Relaxed structures: Fm-3m BaO(100) on Pmc21 AlInN2(010) [wurtzite (10-10)]

6 cells of BaO(100) on 5 of AlInN2(010), with [001] along [001]; the film is strained by −0.7% and −2.7% in the plane and +1.4% along its normal. The learned potential PET-MAD placed the film on the substrate, for up to three pairs of terminations. DFT then relaxed up to 6 Å on each side of the interface, with the rest of the substrate held and the rest of the film rigid, and the same atoms of each slab alone.

The interface (40 Al, 42 Ba, 40 In, 80 N and 42 O atoms), relaxed in r2SCAN+rVV10:
244
Lattice="0 5.3682 0 -16.4402 0 0 0 0 53.76" pbc="T T F"
N -13.153 3.134 6.54
N -9.864 3.134 6.54
N -6.577 3.134 6.54
N -3.288 3.134 6.54
N 0 3.134 6.54
In -13.154 5.17 6.699
In -9.866 5.17 6.699
In -6.578 5.17 6.699
In -3.29 5.17 6.699
In -0.002 5.17 6.699
Al -14.796 2.661 7.323
Al -11.508 2.661 7.323
Al -8.22 2.661 7.323
Al -4.932 2.661 7.323
Al -1.644 2.661 7.323
N -14.798 0.783 7.562
N -11.51 0.783 7.562
N -8.222 0.783 7.562
N -4.934 0.783 7.562
N -1.646 0.783 7.562
N -14.797 3.475 9.088
N -11.509 3.475 9.088
N -8.221 3.475 9.088
N -4.933 3.475 9.088
N -1.645 3.475 9.088
Al -14.796 5.346 9.303
Al -11.508 5.346 9.303
Al -8.22 5.346 9.303
Al -4.932 5.346 9.303
Al -1.644 5.346 9.303
N -13.153 0.509 10.118
N -9.865 0.509 10.118
N -6.577 0.509 10.118
N -3.289 0.509 10.118
N -0.001 0.509 10.118
In -13.153 2.694 10.183
In -9.865 2.694 10.183
In -6.577 2.694 10.183
In -3.289 2.694 10.183
In -0.001 2.694 10.183
In -13.152 5.364 12.213
In -9.864 5.364 12.213
In -6.576 5.364 12.213
In -3.288 5.364 12.213
In 0 5.364 12.213
N -13.152 3.183 12.293
N -9.864 3.183 12.293
N -6.576 3.183 12.293
N -3.288 3.183 12.293
N 0 3.183 12.293
Al -14.796 2.673 13.156
Al -11.508 2.673 13.156
Al -8.22 2.673 13.156
Al -4.932 2.673 13.156
Al -1.644 2.673 13.156
N -14.796 0.796 13.309
N -11.508 0.796 13.309
N -8.22 0.796 13.309
N -4.932 0.796 13.309
N -1.644 0.796 13.309
N -14.796 3.481 14.852
N -11.508 3.481 14.852
N -8.22 3.481 14.852
N -4.932 3.481 14.852
N -1.644 3.481 14.852
Al -14.796 5.357 15.005
Al -11.508 5.357 15.005
Al -8.22 5.357 15.005
Al -4.932 5.357 15.005
Al -1.644 5.357 15.005
N -13.152 0.499 15.869
N -9.864 0.499 15.869
N -6.576 0.499 15.869
N -3.288 0.499 15.869
N 0 0.499 15.869
In -13.152 2.68 15.948
In -9.864 2.68 15.948
In -6.576 2.68 15.948
In -3.288 2.68 15.948
In 0 2.68 15.948
In -13.152 5.364 17.975
In -9.864 5.364 17.975
In -6.576 5.364 17.975
In -3.288 5.364 17.975
In 0 5.364 17.975
N -13.152 3.183 18.055
N -9.864 3.183 18.055
N -6.576 3.183 18.055
N -3.288 3.183 18.055
N 0 3.183 18.055
Al -14.796 2.673 18.919
Al -11.508 2.673 18.919
Al -8.22 2.673 18.919
Al -4.932 2.673 18.919
Al -1.644 2.673 18.919
N -14.796 0.796 19.071
N -11.508 0.796 19.071
N -8.22 0.796 19.071
N -4.932 0.796 19.071
N -1.644 0.796 19.071
N -14.796 3.481 20.615
N -11.508 3.481 20.615
N -8.22 3.481 20.615
N -4.932 3.481 20.615
N -1.644 3.481 20.615
Al -14.796 5.357 20.767
Al -11.508 5.357 20.767
Al -8.22 5.357 20.767
Al -4.932 5.357 20.767
Al -1.644 5.357 20.767
N -13.152 0.499 21.631
N -9.864 0.499 21.631
N -6.576 0.499 21.631
N -3.288 0.499 21.631
N 0 0.499 21.631
In -13.152 2.68 21.71
In -9.864 2.68 21.71
In -6.576 2.68 21.71
In -3.288 2.68 21.71
In 0 2.68 21.71
In -13.163 0 23.741
In -9.835 0.004 23.745
In -6.603 0.004 23.746
In -3.278 0 23.741
In -16.438 0.016 23.755
N -16.438 3.202 23.8
N -13.166 3.183 23.818
N -9.821 3.192 23.81
N -6.617 3.192 23.81
N -3.275 3.184 23.818
Al -11.465 2.674 24.592
Al -4.976 2.674 24.595
Al -14.833 2.668 24.658
Al -1.605 2.669 24.653
N -11.507 0.807 24.779
N -4.932 0.807 24.783
Al -8.219 2.654 24.754
N -14.793 0.794 24.856
N -8.22 0.773 24.878
N -1.645 0.795 24.851
N -11.472 3.49 26.28
N -4.969 3.489 26.286
N -14.84 3.463 26.402
N -1.598 3.465 26.393
N -8.219 3.44 26.52
Al -11.477 5.357 26.496
Al -4.962 5.357 26.502
Al -14.806 5.35 26.611
Al -1.631 5.351 26.603
Al -8.22 5.361 26.651
In -13.112 2.476 27.034
In -3.322 2.475 27.025
N -13.108 0.442 27.389
N -3.327 0.443 27.386
N -9.898 0.478 27.394
N -6.543 0.478 27.398
N -0.001 0.47 27.426
In -9.955 2.615 27.496
In -6.487 2.615 27.503
In -0.004 2.608 27.562
O -10.732 2.896 29.531
O -5.733 2.895 29.548
O -0.033 2.886 29.711
Ba -10.957 0.167 29.861
Ba -5.505 0.166 29.879
Ba -0.054 0.152 30.118
Ba -13.734 2.863 30.379
Ba -2.791 2.857 30.385
Ba -8.241 2.865 30.5
O -13.883 0.058 30.721
O -2.754 0.06 30.726
O -8.299 0.162 30.707
O -13.724 2.833 32.97
O -2.772 2.832 32.975
Ba -13.731 0.159 33.2
Ba -8.265 0.173 33.22
Ba -2.797 0.158 33.209
O -8.249 2.857 33.163
Ba -10.989 2.854 33.295
Ba -5.529 2.854 33.299
Ba -0.037 2.853 33.264
O -11.01 0.177 33.395
O -5.527 0.178 33.392
O -0.051 0.184 33.385
O -13.743 0.164 36.043
Ba -11.003 0.164 36.043
O -8.263 0.164 36.043
Ba -5.523 0.164 36.043
O -2.783 0.164 36.043
Ba -0.043 0.164 36.043
Ba -13.743 2.848 36.043
O -11.003 2.848 36.043
Ba -8.263 2.848 36.043
O -5.523 2.848 36.043
Ba -2.783 2.848 36.043
O -0.043 2.848 36.043
Ba -13.743 0.164 38.841
O -11.003 0.164 38.841
Ba -8.263 0.164 38.841
O -5.523 0.164 38.841
Ba -2.783 0.164 38.841
O -0.043 0.164 38.841
O -13.743 2.848 38.841
Ba -11.003 2.848 38.841
O -8.263 2.848 38.841
Ba -5.523 2.848 38.841
O -2.783 2.848 38.841
Ba -0.043 2.848 38.841
O -13.743 0.164 41.638
Ba -11.003 0.164 41.638
O -8.263 0.164 41.638
Ba -5.523 0.164 41.638
O -2.783 0.164 41.638
Ba -0.043 0.164 41.638
Ba -13.743 2.848 41.638
O -11.003 2.848 41.638
Ba -8.263 2.848 41.638
O -5.523 2.848 41.638
Ba -2.783 2.848 41.638
O -0.043 2.848 41.638
Ba -13.74 0.166 44.448
Ba -8.26 0.166 44.448
Ba -2.78 0.166 44.448
Ba -11 2.85 44.448
Ba -5.52 2.85 44.448
Ba -0.04 2.85 44.448
O -11.012 0.165 44.511
O -5.532 0.165 44.511
O -0.052 0.165 44.511
O -13.752 2.849 44.511
O -8.272 2.849 44.511
O -2.792 2.849 44.511
O -13.746 0.154 47.063
O -8.266 0.154 47.063
O -2.786 0.154 47.063
O -11.006 2.838 47.063
O -5.526 2.838 47.063
O -0.046 2.838 47.063
Ba -11.003 0.161 47.222
Ba -5.523 0.161 47.222
Ba -0.043 0.161 47.222
Ba -13.743 2.845 47.222
Ba -8.263 2.845 47.222
Ba -2.783 2.845 47.222

The strained slab of Fm-3m BaO(100) alone (42 Ba and 42 O atoms), relaxed in r2SCAN+rVV10:
84
Lattice="0 5.3682 0 -16.4402 0 0 0 0 30.24" pbc="T T F"
Ba -11.006 0.165 6.746
Ba -5.526 0.165 6.746
Ba -0.046 0.165 6.746
Ba -13.746 2.849 6.746
Ba -8.266 2.849 6.746
Ba -2.786 2.849 6.746
O -13.746 0.163 6.899
O -8.266 0.163 6.899
O -2.786 0.163 6.899
O -11.006 2.847 6.899
O -5.526 2.847 6.899
O -0.046 2.847 6.899
O -11.007 0.166 9.424
O -5.527 0.166 9.424
O -0.047 0.166 9.424
O -13.747 2.85 9.424
O -8.267 2.85 9.424
O -2.787 2.85 9.424
Ba -13.745 0.166 9.515
Ba -8.265 0.166 9.515
Ba -2.785 0.166 9.515
Ba -11.005 2.85 9.515
Ba -5.525 2.85 9.515
Ba -0.045 2.85 9.515
O -13.744 0.167 12.322
Ba -11.004 0.167 12.322
O -8.264 0.167 12.322
Ba -5.524 0.167 12.322
O -2.784 0.167 12.322
Ba -0.044 0.167 12.322
Ba -13.744 2.851 12.322
O -11.004 2.851 12.322
Ba -8.264 2.851 12.322
O -5.524 2.851 12.322
Ba -2.784 2.851 12.322
O -0.044 2.851 12.322
Ba -13.744 0.167 15.12
O -11.004 0.167 15.12
Ba -8.264 0.167 15.12
O -5.524 0.167 15.12
Ba -2.784 0.167 15.12
O -0.044 0.167 15.12
O -13.744 2.851 15.12
Ba -11.004 2.851 15.12
O -8.264 2.851 15.12
Ba -5.524 2.851 15.12
O -2.784 2.851 15.12
Ba -0.044 2.851 15.12
O -13.744 0.167 17.917
Ba -11.004 0.167 17.917
O -8.264 0.167 17.917
Ba -5.524 0.167 17.917
O -2.784 0.167 17.917
Ba -0.044 0.167 17.917
Ba -13.744 2.851 17.917
O -11.004 2.851 17.917
Ba -8.264 2.851 17.917
O -5.524 2.851 17.917
Ba -2.784 2.851 17.917
O -0.044 2.851 17.917
Ba -13.741 0.169 20.727
Ba -8.261 0.169 20.727
Ba -2.781 0.169 20.727
Ba -11.001 2.853 20.727
Ba -5.521 2.853 20.727
Ba -0.041 2.853 20.727
O -11.013 0.168 20.79
O -5.533 0.168 20.79
O -0.053 0.168 20.79
O -13.753 2.852 20.79
O -8.273 2.852 20.79
O -2.793 2.852 20.79
O -13.747 0.157 23.343
O -8.267 0.157 23.343
O -2.786 0.157 23.343
O -11.007 2.841 23.343
O -5.527 2.841 23.343
O -0.046 2.841 23.343
Ba -11.004 0.164 23.502
Ba -5.524 0.164 23.502
Ba -0.044 0.164 23.502
Ba -13.744 2.848 23.502
Ba -8.264 2.848 23.502
Ba -2.784 2.848 23.502
